Relaxed point defects in LaRu4Sb12 (Im-3)

Each is one defect in a periodic cell, named by the atoms that it adds and removes. Nearby atoms may have rearranged, and its site needn't be the most stable one. Unless it was free, the lattice is the bulk crystal's, which may come from another functional.

One La vacancy (La2Ru12Sb36), relaxed in r2SCAN:
50
Lattice="0 -9.3367 0 0 0 9.3367 -14.0051 23.3419 -14.0051" pbc="T T T"
Sb -12.532 18.673 -10.814
Sb -10.816 12.525 -9.337
Sb -10.816 15.485 -9.337
Sb -12.532 18.673 -7.86
Ru -7.003 7.003 -7.003
Ru -11.649 11.65 -7.023
Ru -7.003 11.671 -7.003
Ru -11.649 16.36 -7.023
Sb -7.905 4.668 -6.145
Sb -9.333 7.855 -6.149
Sb -9.333 10.819 -6.149
Sb -10.895 14.005 -6.123
Sb -6.156 1.479 -4.668
La -4.714 4.668 -4.668
Sb -6.156 7.858 -4.668
Sb -12.549 17.169 -4.668
Sb -12.549 20.178 -4.668
Sb -7.905 4.668 -3.192
Sb -9.333 7.855 -3.187
Sb -9.333 10.819 -3.187
Sb -10.895 14.005 -3.213
Ru -2.356 -2.355 -2.354
Ru -2.356 2.355 -2.354
Ru -7.003 7.003 -2.334
Ru -11.649 11.65 -2.314
Ru -7.003 11.671 -2.334
Ru -11.649 16.36 -2.314
Sb -3.11 0 -1.455
Sb -4.672 3.187 -1.481
Sb -4.672 6.15 -1.481
Sb -6.1 9.337 -1.477
Sb -1.457 -6.173 0
Sb -1.457 -3.164 0
Sb -7.849 6.147 0
La -9.291 9.337 0
Sb -7.849 12.527 0
Sb -3.11 0 1.455
Sb -4.672 3.187 1.481
Sb -4.672 6.15 1.481
Sb -6.1 9.337 1.477
Ru -2.356 -2.355 2.354
Ru -2.356 2.355 2.354
Sb 0 -7.879 3.172
Sb -1.474 -4.668 3.191
Sb 0 -1.457 3.172
Sb -3.19 -1.48 4.668
Sb -3.19 1.48 4.668
Sb -1.474 -4.668 6.145
Sb 0 -7.879 6.165
Sb 0 -1.457 6.165

One Ru vacancy (La3Ru11Sb36), relaxed in r2SCAN:
50
Lattice="0 -9.3367 0 0 0 9.3367 -14.0051 23.3419 -14.0051" pbc="T T T"
Ru -11.671 11.671 -11.671
Sb -13.982 15.485 -10.794
Sb -12.528 18.654 -10.832
Sb -10.836 15.479 -9.359
Sb -10.805 12.493 -9.334
Sb -12.52 18.673 -7.851
Ru -7.013 7.001 -7.004
Ru -11.671 11.671 -7.003
Ru -7.003 11.671 -6.997
Ru -11.671 16.339 -7.003
Sb -9.335 7.871 -6.189
Sb -9.335 10.81 -6.161
Sb -10.822 14.005 -6.154
Sb -7.844 4.667 -6.137
Sb -6.133 1.488 -4.667
La -4.668 4.668 -4.668
Sb -6.155 7.849 -4.663
Sb -12.537 20.185 -4.671
Sb -12.506 17.2 -4.647
Sb -7.831 4.662 -3.187
Sb -9.36 7.857 -3.211
Sb -9.336 10.83 -3.192
Sb -10.814 14.025 -3.173
Ru -7.046 7.003 -2.324
Ru -7.005 11.665 -2.328
Sb -3.188 0 -1.482
Sb -4.667 3.194 -1.487
Sb -4.676 6.148 -1.497
Sb -6.154 9.332 -1.472
Sb -1.47 -6.153 -0.006
Sb -1.478 -3.18 -0.006
La -0.083 -0.026 0.003
Sb -7.867 6.153 0.006
La -9.254 9.363 -0.003
Sb -7.859 12.517 0.006
Sb -3.182 0.005 1.472
Sb -4.661 3.189 1.497
Sb -4.67 6.143 1.487
Sb -6.148 9.336 1.482
Ru -2.331 -2.329 2.328
Ru -2.291 2.334 2.324
Sb -1.506 -4.662 3.187
Sb -0.001 -1.494 3.192
Sb -3.204 -1.488 4.667
Sb -3.182 1.488 4.663
Sb -1.493 -4.667 6.137
Sb -0.001 -7.871 6.189
Sb -0.002 -1.473 6.161
Ru -2.334 -2.334 6.997
Ru -2.324 2.336 7.004

One Sb vacancy (La3Ru12Sb35), relaxed in r2SCAN:
50
Lattice="0 -9.3367 0 0 0 9.3367 -14.0051 23.3419 -14.0051" pbc="T T T"
Ru -11.706 11.727 -11.688
Sb -12.463 18.666 -10.793
Sb -10.811 15.497 -9.37
Sb -10.793 12.534 -9.345
Sb -12.51 18.701 -7.876
Ru -11.673 11.689 -7.016
Ru -7.008 11.665 -7.004
Ru -11.707 16.347 -7.031
Sb -9.341 7.866 -6.163
Sb -10.817 14.016 -6.168
Sb -7.85 4.668 -6.149
Sb -9.346 10.818 -6.149
Sb -6.136 1.489 -4.667
Sb -6.14 7.852 -4.672
Sb -12.525 17.166 -4.669
Sb -12.518 20.129 -4.692
La -4.749 4.678 -4.597
Sb -7.853 4.669 -3.198
Sb -9.314 7.886 -3.181
Sb -9.346 10.827 -3.17
Sb -10.821 14.049 -3.231
Ru -11.574 16.4 -2.372
Ru -7.002 2.335 -2.338
Ru -6.997 6.997 -2.336
Sb -3.188 0.011 -1.5
Sb -4.664 3.197 -1.494
Sb -4.659 6.15 -1.481
Sb -6.155 9.337 -1.481
Sb -1.48 -6.176 -0.001
Sb -1.487 -3.212 -0.023
Sb -7.869 6.157 0.001
Sb -7.866 12.52 -0.003
La -9.256 9.346 0.072
Sb -3.184 0.044 1.437
Sb -4.691 3.218 1.488
Sb -4.659 6.159 1.499
Sb -6.152 9.337 1.471
Ru -2.299 -2.278 2.317
Ru -2.431 2.395 2.296
Ru -7.004 7.004 2.33
Sb -1.542 -4.676 3.212
Sb 0 -1.696 3.193
Sb -3.194 1.492 4.635
Sb -3.212 -1.471 4.66
Sb -1.495 -4.641 6.129
Sb 0 -1.458 6.123
Sb 0 -7.887 6.363
Ru -2.332 -2.316 6.989
Ru -2.298 2.342 6.974
La 0 -0.273 9.267
